Relaxed surfaces of UHf2N6Li6 (P-31m)

Miller indices refer to the conventional cell with roughly a = 5.7 Å, c = 5.5 Å. A slab's termination, or an adsorbate's site, needn't be the most stable one. Unless it was free, the lattice is the bulk crystal's, which may come from another functional.

A (0001) slab (8 Hf, 24 Li, 24 N and 4 U atoms), relaxed in r2SCAN:
60
Lattice="5.7578 0 0 0 10.0436 0 0 0 25.0699" pbc="T T F"
Li 1.948 0 7.58
Li 4.783 1.692 7.584
Li 1.904 3.33 7.584
Li 4.827 5.022 7.58
Li 1.904 6.714 7.584
Li 4.783 8.352 7.584
N 3.806 0 8.677
N 0.966 1.702 8.673
N 3.845 3.319 8.673
N 0.927 5.022 8.677
N 3.845 6.724 8.673
N 0.966 8.341 8.673
U 5.751 0 9.812
Hf 2.872 1.682 9.798
Hf 5.751 3.339 9.798
U 2.872 5.022 9.812
Hf 5.751 6.704 9.798
Hf 2.872 8.361 9.798
N 1.919 0 11.033
N 4.781 1.687 11.032
N 1.902 3.335 11.032
N 4.798 5.022 11.033
N 1.902 6.709 11.032
N 4.781 8.357 11.032
Li 3.809 0 11.917
Li 0.957 1.688 11.918
Li 3.836 3.334 11.918
Li 0.93 5.022 11.917
Li 3.836 6.709 11.918
Li 0.957 8.356 11.918
Li 1.92 0 13.153
Li 4.772 1.688 13.152
Li 1.893 3.334 13.152
Li 4.799 5.022 13.153
Li 1.893 6.709 13.152
Li 4.772 8.356 13.152
N 3.81 0 14.037
N 0.948 1.687 14.038
N 3.827 3.335 14.038
N 0.931 5.022 14.037
N 3.827 6.709 14.038
N 0.948 8.357 14.038
U 5.736 0 15.257
Hf 2.857 1.682 15.272
Hf 5.736 3.339 15.272
U 2.857 5.022 15.257
Hf 5.736 6.704 15.272
Hf 2.857 8.361 15.272
N 1.923 0 16.393
N 4.763 1.702 16.397
N 1.884 3.319 16.397
N 4.802 5.022 16.393
N 1.884 6.724 16.397
N 4.763 8.341 16.397
Li 3.781 0 17.49
Li 0.946 1.692 17.486
Li 3.825 3.33 17.486
Li 0.902 5.022 17.49
Li 3.825 6.714 17.486
Li 0.946 8.352 17.486
